Relaxed structures from a DFT study of one Pd atom on free-standing monolayer 1H-MoTe2 with O in place of one Te of the upper face

They can include metastable forms and reference structures, such as a clean host or a free molecule. Learned potentials proposed many of the starting structures, and made any amorphous part.

A slab (Mo21OPdTe41), relaxed in r2SCAN+rVV10:
64
Lattice="15.928 3.0653 0 -10.6187 12.2614 0 0 0 18" pbc="T T F"
Te 5.307 15.298 6.586
Te -1.782 3.056 6.856
Te 1.781 3.051 6.857
Te 5.324 3.067 6.908
Te 8.862 3.075 6.925
Te 12.409 3.085 6.891
Te -3.552 6.132 6.916
Te 0.001 6.141 6.878
Te 3.544 6.125 6.921
Te 7.079 6.134 6.937
Te 10.607 6.136 6.908
Te -5.317 9.199 6.897
Te -1.766 9.204 6.916
Te 1.787 9.208 6.926
Te 5.307 9.184 6.923
Te 8.827 9.211 6.937
Te -7.101 12.276 6.888
Te -3.551 12.271 6.916
Te -0.001 12.269 6.897
Te 3.588 12.284 6.966
Te 7.019 12.283 6.969
Mo 1.596 0.957 8.577
Mo 14.333 4.028 8.578
Mo -0.001 4.071 8.645
Mo 5.28 1.035 8.702
Mo 3.535 4.055 8.692
Mo 7.084 4.083 8.723
Mo 10.651 4.104 8.707
Mo -1.761 7.142 8.696
Mo 1.758 7.139 8.702
Mo 12.391 7.128 8.689
Mo -5.317 7.17 8.716
Mo 5.302 7.151 8.732
Mo 8.857 7.157 8.725
Mo -7.08 10.232 8.69
Mo -3.552 10.22 8.702
Mo 0.008 10.237 8.71
Mo 3.569 10.202 8.73
Mo 7.039 10.206 8.736
Mo -1.767 13.285 8.708
Mo 1.763 13.3 8.69
Mo 5.302 13.533 8.693
O -0.001 0.101 9.553
Te -1.716 2.978 10.437
Te 1.714 2.97 10.437
Te 12.537 3.096 10.444
Te -7.223 12.291 10.443
Te 5.296 3.057 10.508
Te 8.883 3.068 10.505
Te -3.531 6.113 10.488
Te -0.005 6.086 10.481
Te 3.516 6.094 10.499
Te 7.083 6.126 10.519
Te 10.641 6.13 10.511
Te -5.315 9.217 10.506
Te -1.769 9.193 10.49
Te 1.765 9.184 10.504
Te 5.3 9.184 10.549
Te 8.846 9.207 10.519
Te -3.565 12.268 10.495
Te 0 12.281 10.506
Te 3.465 12.277 10.546
Te 7.136 12.287 10.546
Pd 5.295 13.827 11.414

A slab (Mo21OPdTe41), relaxed in r2SCAN+rVV10:
64
Lattice="15.928 3.0653 0 -10.6187 12.2614 0 0 0 18" pbc="T T F"
Te -0.002 0.002 6.718
Te -1.787 3.01 7.041
Te 1.783 3.071 6.956
Te 5.327 3.07 7.008
Te 8.865 3.066 7.04
Te -3.546 6.118 7.047
Te -0.01 6.125 7.01
Te 3.539 6.13 7.019
Te 7.085 6.134 7.036
Te 10.609 6.15 7.033
Te -5.316 9.193 7.023
Te -1.767 9.194 7.045
Te 1.771 9.198 7.035
Te 5.316 9.187 7.025
Te 8.831 9.22 7.048
Te -7.061 12.266 6.962
Te -3.524 12.261 7.032
Te 12.428 3.078 7.089
Te 0.023 12.274 7.055
Te 3.564 12.293 7.09
Te 7.013 12.287 7.051
Mo 1.676 0.968 8.658
Mo 5.297 1.029 8.798
Mo 14.372 3.992 8.79
Mo 0.008 4.06 8.781
Mo 3.537 4.064 8.793
Mo 7.084 4.083 8.825
Mo 10.616 4.124 8.826
Mo -1.765 7.135 8.829
Mo 1.761 7.136 8.816
Mo 5.304 7.143 8.826
Mo 12.379 7.133 8.838
Mo -5.316 7.163 8.837
Mo 8.843 7.172 8.838
Mo -7.101 10.239 8.791
Mo -3.553 10.219 8.827
Mo 0.004 10.225 8.841
Mo 3.562 10.19 8.819
Mo 7.047 10.229 8.841
Mo -1.762 13.281 8.842
Mo 5.314 13.53 8.798
Mo 1.77 13.285 8.874
O 0.136 0.092 9.663
Te 1.742 2.961 10.546
Te -7.18 12.293 10.55
Te -1.714 2.986 10.599
Te 5.298 3.056 10.604
Te 8.857 3.071 10.628
Te -3.537 6.12 10.628
Te 0.005 6.085 10.608
Te 3.524 6.094 10.605
Te 7.074 6.127 10.624
Te 10.608 6.149 10.639
Te -5.346 9.222 10.615
Te -1.777 9.188 10.621
Te 1.775 9.178 10.618
Te 5.306 9.175 10.635
Te 8.831 9.226 10.635
Te -3.567 12.268 10.617
Te 7.022 12.361 10.603
Te 12.396 3.094 10.667
Te 3.541 12.231 10.674
Te -0.005 12.259 10.657
Pd 4.158 14.627 11.282

A slab (Mo21OPdTe41), relaxed in r2SCAN+rVV10:
64
Lattice="15.928 3.0653 0 -10.6187 12.2614 0 0 0 18" pbc="T T F"
Te 15.886 3.089 6.589
Te 1.758 3.046 6.896
Te 5.3 3.082 6.911
Te 8.852 3.085 6.94
Te -3.555 6.118 6.929
Te -0.01 6.136 6.9
Te 3.523 6.124 6.929
Te 7.063 6.139 6.941
Te 10.591 6.147 6.926
Te -5.319 9.198 6.882
Te -1.783 9.196 6.92
Te 1.766 9.21 6.921
Te 5.285 9.192 6.912
Te 8.824 9.204 6.925
Te -7.1 12.285 6.86
Te -3.551 12.279 6.92
Te -0.013 12.275 6.901
Te 3.545 12.281 6.892
Te 7.043 12.267 6.863
Te -1.793 3.021 6.969
Te 12.418 3.114 6.973
Mo 1.613 0.908 8.583
Mo -7.11 10.234 8.649
Mo 5.322 13.474 8.582
Mo 5.268 1.04 8.693
Mo 14.359 3.977 8.696
Mo -0.001 4.094 8.694
Mo 3.52 4.06 8.711
Mo 7.059 4.086 8.728
Mo 10.608 4.136 8.739
Mo -1.774 7.143 8.714
Mo 12.341 7.142 8.733
Mo -5.332 7.177 8.706
Mo 1.751 7.158 8.713
Mo 5.284 7.161 8.727
Mo 8.834 7.168 8.735
Mo -3.572 10.223 8.699
Mo -0.011 10.236 8.706
Mo 3.548 10.245 8.706
Mo 7.036 10.245 8.697
Mo -1.77 13.289 8.72
Mo 1.762 13.284 8.694
O -10.548 12.219 9.557
Te 1.703 2.929 10.448
Te -7.2 12.267 10.441
Te 3.618 12.38 10.448
Te 7.007 12.365 10.44
Te 12.36 3.012 10.549
Te -1.738 3.131 10.55
Te 5.279 3.055 10.515
Te 8.839 3.07 10.522
Te -3.565 6.147 10.507
Te -0.001 6.129 10.511
Te 3.507 6.109 10.509
Te 7.055 6.138 10.522
Te -5.363 9.23 10.486
Te -1.791 9.204 10.494
Te 1.77 9.223 10.499
Te 5.291 9.221 10.513
Te 8.812 9.243 10.503
Te -3.578 12.27 10.492
Te 0.002 12.264 10.51
Te 10.595 6.152 10.553
Pd 14.619 3.833 11.411

A slab (Mo21OPdTe41), relaxed in r2SCAN+rVV10:
64
Lattice="15.928 3.0653 0 -10.6187 12.2614 0 0 0 18" pbc="T T F"
Te 0.023 0.017 6.385
Te -1.748 3.045 6.713
Te 1.81 3.058 6.692
Te 5.353 3.09 6.725
Te -3.518 6.125 6.738
Te 3.564 6.143 6.745
Te 10.633 6.145 6.737
Te 0.036 6.153 6.709
Te -5.28 9.207 6.707
Te -1.74 9.209 6.744
Te 5.327 9.205 6.737
Te 8.855 9.225 6.744
Te -7.07 12.295 6.686
Te -3.519 12.282 6.742
Te 7.063 12.293 6.716
Te 8.891 3.081 6.763
Te 12.44 3.066 6.827
Te 7.108 6.142 6.755
Te 1.804 9.224 6.759
Te 0.053 12.297 6.824
Te 3.556 12.311 6.823
Mo 1.629 0.939 8.402
Mo 14.417 4.023 8.449
Mo 5.37 13.544 8.45
Mo 5.298 1.052 8.511
Mo -3.516 4.066 8.527
Mo 0.037 4.091 8.479
Mo 3.568 4.071 8.515
Mo -1.739 7.142 8.521
Mo -5.29 7.178 8.524
Mo 1.789 7.163 8.538
Mo 5.335 7.165 8.543
Mo 8.876 7.184 8.543
Mo -7.062 10.247 8.477
Mo -3.533 10.227 8.528
Mo 7.07 10.255 8.531
Mo 7.111 4.094 8.551
Mo 10.64 4.144 8.56
Mo 0.022 10.208 8.56
Mo 3.596 10.211 8.556
Mo -1.776 13.308 8.562
Mo 1.801 13.306 8.654
O 0.067 0.043 9.387
Te -1.667 3.012 10.281
Te 1.754 2.967 10.256
Te 5.319 3.068 10.33
Te 12.546 3.258 10.34
Te -3.514 6.123 10.313
Te 0.028 6.106 10.313
Te 3.552 6.111 10.322
Te 7.107 6.146 10.339
Te -5.319 9.227 10.311
Te -1.774 9.172 10.325
Te 1.808 9.208 10.347
Te 8.857 9.249 10.325
Te -7.177 12.294 10.258
Te -3.584 12.274 10.325
Te 3.775 12.303 10.341
Te 7.074 12.385 10.279
Te 8.891 3.087 10.357
Te 10.642 6.179 10.353
Te 5.351 9.197 10.354
Te -0.115 12.198 10.407
Pd 1.814 13.315 11.615

A slab (Mo21OPdTe41), relaxed in r2SCAN+rVV10:
64
Lattice="15.928 3.0653 0 -10.6187 12.2614 0 0 0 18" pbc="T T F"
Pd 5.304 13.197 6.452
Te -0.001 0.2 7.445
Te 3.417 12.183 7.827
Te 7.191 12.184 7.83
Te -1.795 3.076 7.9
Te 1.795 3.072 7.903
Te 5.325 3.079 7.935
Te 12.396 3.101 7.873
Te -3.54 6.127 7.948
Te -0.003 6.132 7.918
Te 10.606 6.142 7.932
Te -5.272 9.188 7.902
Te -1.767 9.19 7.947
Te 1.757 9.167 7.937
Te 5.307 9.166 7.91
Te 8.858 9.173 7.943
Te -7.089 12.294 7.873
Te -3.554 12.266 7.944
Te -0.048 12.257 7.901
Te 8.854 3.072 7.953
Te 3.538 6.121 7.956
Te 7.08 6.127 7.968
Mo 5.303 13.499 9.445
Mo 1.589 0.916 9.57
Mo 14.338 3.987 9.568
Mo 5.275 1.041 9.715
Mo -0.001 4.069 9.685
Mo 3.549 4.059 9.733
Mo 10.655 4.109 9.717
Mo -1.759 7.137 9.738
Mo 1.754 7.135 9.742
Mo 12.377 7.13 9.729
Mo -5.316 7.167 9.731
Mo 5.301 7.157 9.748
Mo -7.065 10.243 9.651
Mo -3.552 10.214 9.733
Mo 0.008 10.235 9.726
Mo 3.563 10.201 9.698
Mo 7.048 10.205 9.703
Mo -1.77 13.279 9.735
Mo 1.748 13.31 9.651
Mo 7.083 4.08 9.755
Mo 8.857 7.152 9.755
O 5.307 15.292 10.451
Te -1.72 2.935 11.45
Te 12.533 3.077 11.439
Te -7.221 12.272 11.44
Te 3.641 12.393 11.353
Te 6.965 12.398 11.354
Te 1.715 2.929 11.451
Te 5.3 3.047 11.544
Te 8.893 3.066 11.528
Te -3.54 6.115 11.524
Te -0.003 6.081 11.527
Te 3.523 6.102 11.535
Te 7.075 6.132 11.548
Te 10.635 6.121 11.546
Te -5.355 9.224 11.512
Te -1.765 9.199 11.52
Te 1.788 9.214 11.515
Te 5.303 9.219 11.531
Te 8.825 9.232 11.525
Te -3.571 12.268 11.519
Te 0.038 12.289 11.51

A slab (Mo21OPdTe41), relaxed in r2SCAN+rVV10:
64
Lattice="15.928 3.0653 0 -10.6187 12.2614 0 0 0 18" pbc="T T F"
Pd -8.696 11.15 6.302
Te 15.91 3.073 7.669
Te 1.778 3.03 8.046
Te -7.086 12.284 8.038
Te 3.565 12.269 8.044
Te 7.048 12.256 8.04
Te -1.785 3.043 8.056
Te 5.329 3.078 8.084
Te 8.86 3.073 8.105
Te 12.403 3.093 8.06
Te -3.544 6.124 8.095
Te 0.001 6.128 8.067
Te 3.536 6.112 8.099
Te 7.08 6.133 8.114
Te 10.607 6.14 8.088
Te -5.311 9.195 8.061
Te -1.772 9.196 8.096
Te 1.776 9.198 8.094
Te 5.302 9.172 8.083
Te 8.841 9.197 8.102
Te -3.536 12.269 8.095
Te 0.001 12.266 8.067
Mo 1.575 0.909 9.74
Mo 5.299 13.506 9.741
Mo 14.331 3.992 9.768
Mo 0.001 4.058 9.835
Mo -7.094 10.224 9.832
Mo 1.793 13.298 9.836
Mo 5.304 1.05 9.878
Mo 3.537 4.043 9.874
Mo 7.085 4.087 9.903
Mo 10.646 4.107 9.882
Mo -1.761 7.136 9.88
Mo 1.762 7.14 9.883
Mo 5.296 7.146 9.901
Mo 12.384 7.128 9.877
Mo -5.315 7.168 9.885
Mo 8.853 7.16 9.904
Mo -3.561 10.218 9.879
Mo 0.007 10.235 9.879
Mo 3.567 10.234 9.869
Mo 7.044 10.212 9.881
Mo -1.752 13.282 9.888
O 15.92 3.069 10.675
Te 1.714 2.93 11.608
Te -1.722 2.955 11.617
Te 12.517 3.082 11.619
Te -7.204 12.279 11.594
Te 3.619 12.367 11.608
Te 6.993 12.365 11.595
Te 5.302 3.058 11.693
Te 8.884 3.066 11.684
Te -3.537 6.116 11.671
Te 0 6.083 11.666
Te 3.516 6.09 11.678
Te 7.077 6.134 11.698
Te 10.634 6.131 11.696
Te -5.349 9.22 11.668
Te -1.771 9.197 11.665
Te 1.785 9.21 11.665
Te 5.296 9.203 11.692
Te 8.831 9.227 11.684
Te -3.553 12.268 11.673
Te 0.043 12.284 11.668

A slab (Mo21OPdTe41), relaxed in r2SCAN+rVV10:
64
Lattice="15.928 3.0653 0 -10.6187 12.2614 0 0 0 18" pbc="T T F"
Te 0.001 0.249 6.849
Te 1.8 3.318 7.042
Te -1.8 3.16 7.143
Te -0.044 6.213 7.208
Te -5.239 9.109 7.18
Te 7.122 12.119 7.211
Te 5.302 3.044 7.257
Te 8.872 3.015 7.344
Te -3.57 6.092 7.278
Te 7.097 6.09 7.314
Te 10.622 6.05 7.283
Te 3.555 6.187 7.298
Te 8.843 9.133 7.319
Te -1.79 9.204 7.327
Te 1.746 9.232 7.322
Te 5.275 9.168 7.304
Te -7.21 12.21 7.259
Te -3.592 12.233 7.295
Te -0.059 12.217 7.284
Te 12.464 2.986 7.391
Te 3.668 12.297 7.798
Mo 1.598 1.404 8.846
Mo -9.347 11.144 8.837
Mo 14.365 4.279 8.947
Mo 5.228 1.007 9.042
Mo -0.005 4.146 8.968
Mo 3.507 4.082 9.023
Mo -6.945 9.98 9.017
Mo 7.049 4.035 9.095
Mo 10.664 4.061 9.111
Mo -5.3 7.147 9.081
Mo -1.802 7.115 9.065
Mo 1.697 7.147 9.061
Mo 5.341 7.149 9.107
Mo 8.893 7.087 9.105
Mo 12.396 7.093 9.058
Mo 7.027 10.104 9.105
Mo -3.623 10.185 9.087
Mo -0.033 10.231 9.143
Mo -1.805 13.203 9.119
Mo 3.523 10.016 9.21
Mo 1.529 13.13 9.222
Pd 3.996 14.091 9.698
O 0.144 0.396 9.905
Te -7.355 12.215 10.648
Te -1.693 3.08 10.843
Te -0.04 6.111 10.849
Te 3.513 6.115 10.833
Te 6.924 12.293 10.752
Te 5.233 3.02 10.852
Te 8.855 3.023 10.881
Te 1.709 3.14 10.853
Te 12.525 3.061 10.899
Te -3.553 6.071 10.862
Te 7.095 6.073 10.894
Te 10.661 6.083 10.906
Te -1.838 9.154 10.871
Te 8.856 9.161 10.876
Te -3.668 12.236 10.873
Te -5.319 9.133 10.95
Te 1.681 9.091 10.953
Te 5.341 9.114 10.978
Te -0.159 12.179 11.045
Te 3.314 11.984 11.151

A slab (Mo21OPdTe41), relaxed in r2SCAN+rVV10:
64
Lattice="15.928 3.0653 0 -10.6187 12.2614 0 0 0 18" pbc="T T F"
Te 0.116 0.268 6.905
Te 3.206 11.888 7.02
Te 1.788 3.329 7.22
Te -0.207 12.167 7.217
Te 12.443 3.071 7.329
Te -1.779 3.16 7.308
Te -5.27 9.099 7.324
Te 1.649 9.074 7.327
Te 5.344 9.114 7.322
Te 5.287 3.045 7.404
Te 8.836 3.027 7.409
Te -3.575 6.073 7.429
Te 7.1 6.091 7.43
Te 10.623 6.084 7.4
Te -0.068 6.163 7.373
Te 3.547 6.166 7.436
Te -1.851 9.146 7.412
Te 8.857 9.15 7.439
Te -3.639 12.225 7.408
Te 7.07 12.181 7.389
Te -7.208 12.217 7.462
Pd 3.954 14.015 8.327
Mo 1.608 1.438 9.048
Mo -9.345 11.193 9.047
Mo 1.506 13.103 9.009
Mo 14.425 4.274 9.087
Mo 3.5 10.015 9.053
Mo -0.057 10.225 9.139
Mo 5.244 1.021 9.203
Mo 7.054 4.04 9.211
Mo 10.641 4.05 9.176
Mo -0.016 4.123 9.157
Mo 3.514 4.082 9.187
Mo -5.301 7.143 9.224
Mo -1.81 7.104 9.213
Mo 1.685 7.121 9.2
Mo 8.89 7.098 9.222
Mo 12.406 7.072 9.208
Mo 5.338 7.16 9.207
Mo -6.936 9.99 9.187
Mo 7.016 10.123 9.187
Mo -3.62 10.178 9.206
Mo -1.806 13.213 9.173
O 0.158 0.427 10.033
Te 3.676 12.336 10.391
Te 12.586 2.984 10.779
Te -7.315 12.233 10.842
Te 1.733 9.207 10.94
Te 7.008 12.28 10.93
Te -1.712 3.028 11.029
Te 5.265 3.037 11.005
Te 8.878 3.01 10.967
Te 10.651 6.036 11.013
Te -3.56 6.058 11.011
Te -0.044 6.123 11.019
Te 3.527 6.141 10.972
Te 7.09 6.094 11.006
Te -1.796 9.184 10.966
Te 5.252 9.201 10.991
Te 8.823 9.168 10.993
Te -3.611 12.242 10.985
Te -0.045 12.22 10.991
Te 1.727 3.155 11.055
Te -5.283 9.133 11.095

A slab (Mo21OPdTe41), relaxed in r2SCAN+rVV10:
64
Lattice="15.928 3.0653 0 -10.6187 12.2614 0 0 0 18" pbc="T T F"
Pd 3.407 14.205 6.303
Te -10.581 12.26 7.67
Te -1.755 3.026 8.045
Te 12.42 3.083 8.042
Te 3.586 12.243 8.039
Te 7.068 12.259 8.047
Te 1.808 3.026 8.062
Te 5.344 3.058 8.088
Te 8.874 3.059 8.103
Te -3.519 6.11 8.095
Te 0.025 6.114 8.067
Te 3.561 6.105 8.105
Te 7.101 6.116 8.114
Te 10.623 6.135 8.082
Te -5.29 9.183 8.066
Te -1.747 9.184 8.096
Te 1.797 9.177 8.096
Te 5.332 9.162 8.083
Te 8.857 9.195 8.099
Te -7.068 12.273 8.058
Te -3.521 12.255 8.096
Te 0.022 12.252 8.06
Mo 14.378 3.972 9.743
Mo 5.332 13.495 9.742
Mo 1.624 0.907 9.769
Mo 0.022 4.047 9.837
Mo -7.081 10.218 9.836
Mo 1.804 13.28 9.833
Mo 5.312 1.026 9.878
Mo 3.566 4.041 9.883
Mo 7.102 4.067 9.903
Mo 10.651 4.109 9.881
Mo -1.736 7.123 9.88
Mo 1.78 7.125 9.888
Mo 5.327 7.138 9.902
Mo 12.409 7.106 9.87
Mo -5.294 7.153 9.883
Mo 8.872 7.154 9.9
Mo -3.536 10.205 9.88
Mo 0.032 10.225 9.879
Mo 3.589 10.196 9.878
Mo 7.064 10.229 9.874
Mo -1.73 13.268 9.884
O -10.588 12.255 10.677
Te -1.696 2.93 11.609
Te 1.742 2.933 11.62
Te 12.542 3.076 11.595
Te -7.175 12.262 11.619
Te 3.64 12.348 11.595
Te 7.014 12.364 11.608
Te 5.323 3.04 11.697
Te 8.905 3.053 11.683
Te -3.513 6.096 11.665
Te 0.019 6.069 11.67
Te 3.543 6.088 11.684
Te 7.103 6.118 11.697
Te 10.653 6.125 11.693
Te -5.327 9.206 11.667
Te -1.746 9.183 11.665
Te 1.803 9.193 11.673
Te 5.328 9.194 11.694
Te 8.848 9.223 11.678
Te -3.531 12.253 11.671
Te 0.062 12.272 11.669
